Relaxed structures from a DFT study of Al on Si's site next to a vacancy of C in SiC (P63mc); 4H polytype, on the C site with 4 Si at 1.89 Å and the Si site with 4 C at 1.88 to 1.89 Å

They can include metastable forms, forms that only their symmetry keeps from distorting, and reference structures, such as a clean host or a free molecule. Many lattices were held, and may come from another functional. Learned potentials proposed many of the starting structures, and made any amorphous part.

A supercell with the defect (1 Al, 79 C and 79 Si atoms, charge +1), relaxed in r2SCAN:
159
Lattice="-6.1558 10.6622 0 7.6948 -2.6655 -10.0772 -12.3116 -5.3311 0" pbc="T T T"
Si -6.156 -5.332 -10.066
Si -3.077 -5.331 -10.075
Si 0.004 -5.317 -10.07
Si -4.616 -2.667 -10.074
Si -1.535 -2.664 -10.075
Si 1.542 -2.66 -10.074
Si -6.169 -0.006 -10.069
Si -3.064 -0.004 -10.071
Si 0.006 -0.002 -10.075
Si -7.706 2.656 -10.069
Si -4.617 2.665 -10.065
Si -1.528 2.656 -10.071
Si -3.079 5.344 -10.071
Si 0 5.33 -10.075
Si 3.072 5.327 -10.075
C -6.156 -5.331 -8.169
C -3.073 -5.33 -8.192
C -7.698 -2.661 -8.193
C -4.614 -2.661 -8.192
C -1.538 -2.665 -8.19
C 1.539 -2.665 -8.187
C 4.615 -2.671 -8.194
C -9.235 0 -8.19
C -6.155 0.002 -8.188
C -3.079 0.003 -8.19
C -0.002 0.001 -8.189
C 3.073 0.002 -8.193
C -10.772 2.662 -8.193
C -7.693 2.666 -8.187
C -4.617 2.665 -8.19
C -1.541 2.667 -8.19
C 1.537 2.666 -8.19
C -6.153 5.331 -8.189
C -3.078 5.328 -8.19
C 0 5.33 -8.19
Si -4.603 -6.228 -7.557
Si -3.078 -3.553 -7.56
Si 0 -3.552 -7.557
Si -6.157 -3.537 -7.556
Si -7.699 -0.888 -7.557
Si -4.615 -0.887 -7.556
Si -1.539 -0.888 -7.557
Si 1.535 -0.887 -7.556
Si 4.601 -0.897 -7.557
Si -9.236 1.774 -7.556
Si -6.157 1.776 -7.553
Si -3.076 1.778 -7.555
Si 0 1.777 -7.558
Si 3.076 1.777 -7.561
Si -7.692 4.444 -7.555
Si -4.616 4.443 -7.554
Si -1.538 4.444 -7.557
Si 1.538 4.442 -7.558
Si -3.079 7.107 -7.556
Si -0.001 7.108 -7.561
C -7.776 -6.266 -5.676
C -9.235 -3.554 -5.664
C -3.079 -3.553 -5.665
C -6.156 -3.463 -5.677
C -10.774 -0.889 -5.663
C -7.703 -0.877 -5.661
C -4.609 -0.872 -5.662
C -1.545 -0.887 -5.663
C 1.519 -0.887 -5.661
C -12.313 1.778 -5.664
C -9.228 1.766 -5.662
C -6.155 1.778 -5.662
C -3.076 1.782 -5.663
C -0.003 1.778 -5.663
C -10.694 4.4 -5.676
C -7.677 4.444 -5.662
C -4.614 4.438 -5.662
C -1.538 4.443 -5.663
C -6.157 7.108 -5.663
C -3.087 7.092 -5.66
Al -6.157 -5.331 -5.193
Si -7.694 -2.654 -5.06
Si -4.617 -2.652 -5.059
Si 3.065 -0.007 -5.058
Si -10.763 2.661 -5.06
Si -9.222 5.326 -5.059
Si -1.551 7.989 -5.058
Si -1.54 -2.665 -5.045
Si -9.234 0 -5.045
Si -6.156 0.002 -5.042
Si -3.076 0.007 -5.041
Si -0.009 0.001 -5.042
Si -7.693 2.666 -5.042
Si -4.616 2.665 -5.039
Si -1.538 2.668 -5.04
Si 1.538 2.666 -5.044
Si -6.148 5.331 -5.042
Si -3.079 5.325 -5.041
Si 0 5.332 -5.044
Si -4.619 7.997 -5.043
C -9.222 -5.34 -3.158
C -10.771 -2.667 -3.151
C -7.68 -2.671 -3.158
C -4.631 -2.672 -3.16
C -12.313 0 -3.151
C -9.231 0.001 -3.152
C -6.155 0 -3.152
C -3.08 -0.003 -3.151
C 0.002 -0.002 -3.151
C -13.851 2.68 -3.157
C -10.771 2.679 -3.16
C -7.695 2.666 -3.152
C -1.54 2.664 -3.15
C -9.247 5.322 -3.159
C -6.159 5.33 -3.152
C -3.078 5.334 -3.15
C -7.697 7.995 -3.153
C -4.617 7.996 -3.152
C -4.615 2.667 -3.15
Si -10.779 -4.438 -2.514
Si -7.766 -4.401 -2.481
Si -12.314 -1.781 -2.516
Si -9.244 -1.776 -2.512
Si -6.154 -1.767 -2.513
Si -3.068 -1.776 -2.516
Si -13.849 0.879 -2.514
Si -10.777 0.877 -2.513
Si -7.691 0.89 -2.517
Si -4.615 0.89 -2.518
Si -1.537 0.888 -2.515
Si -15.398 3.548 -2.513
Si -12.312 3.469 -2.481
Si -9.224 3.549 -2.514
Si -6.154 3.553 -2.519
Si -3.075 3.553 -2.515
Si -7.687 6.225 -2.516
Si -4.618 6.22 -2.518
Si -10.699 6.262 -2.481
Si -6.155 8.884 -2.519
C -10.77 -4.444 -0.625
C -12.31 -1.778 -0.621
C -9.231 -1.778 -0.625
C -6.154 -1.775 -0.624
C -13.849 0.89 -0.624
C -10.771 0.89 -0.625
C -7.693 0.889 -0.624
C -4.615 0.889 -0.625
C -1.538 0.889 -0.621
C -15.392 3.552 -0.623
C -12.312 3.557 -0.623
C -9.231 3.553 -0.625
C -6.155 3.554 -0.626
C -3.075 3.554 -0.621
C -13.846 6.216 -0.622
C -10.777 6.216 -0.623
C -7.696 6.218 -0.626
C -4.618 6.219 -0.626
C -9.234 8.882 -0.627
C -6.157 8.883 -0.626
Si -3.078 0 0
Si -4.617 2.666 0
Si -6.154 5.329 0.001
Si -3.081 5.33 0
Si -6.158 10.658 0
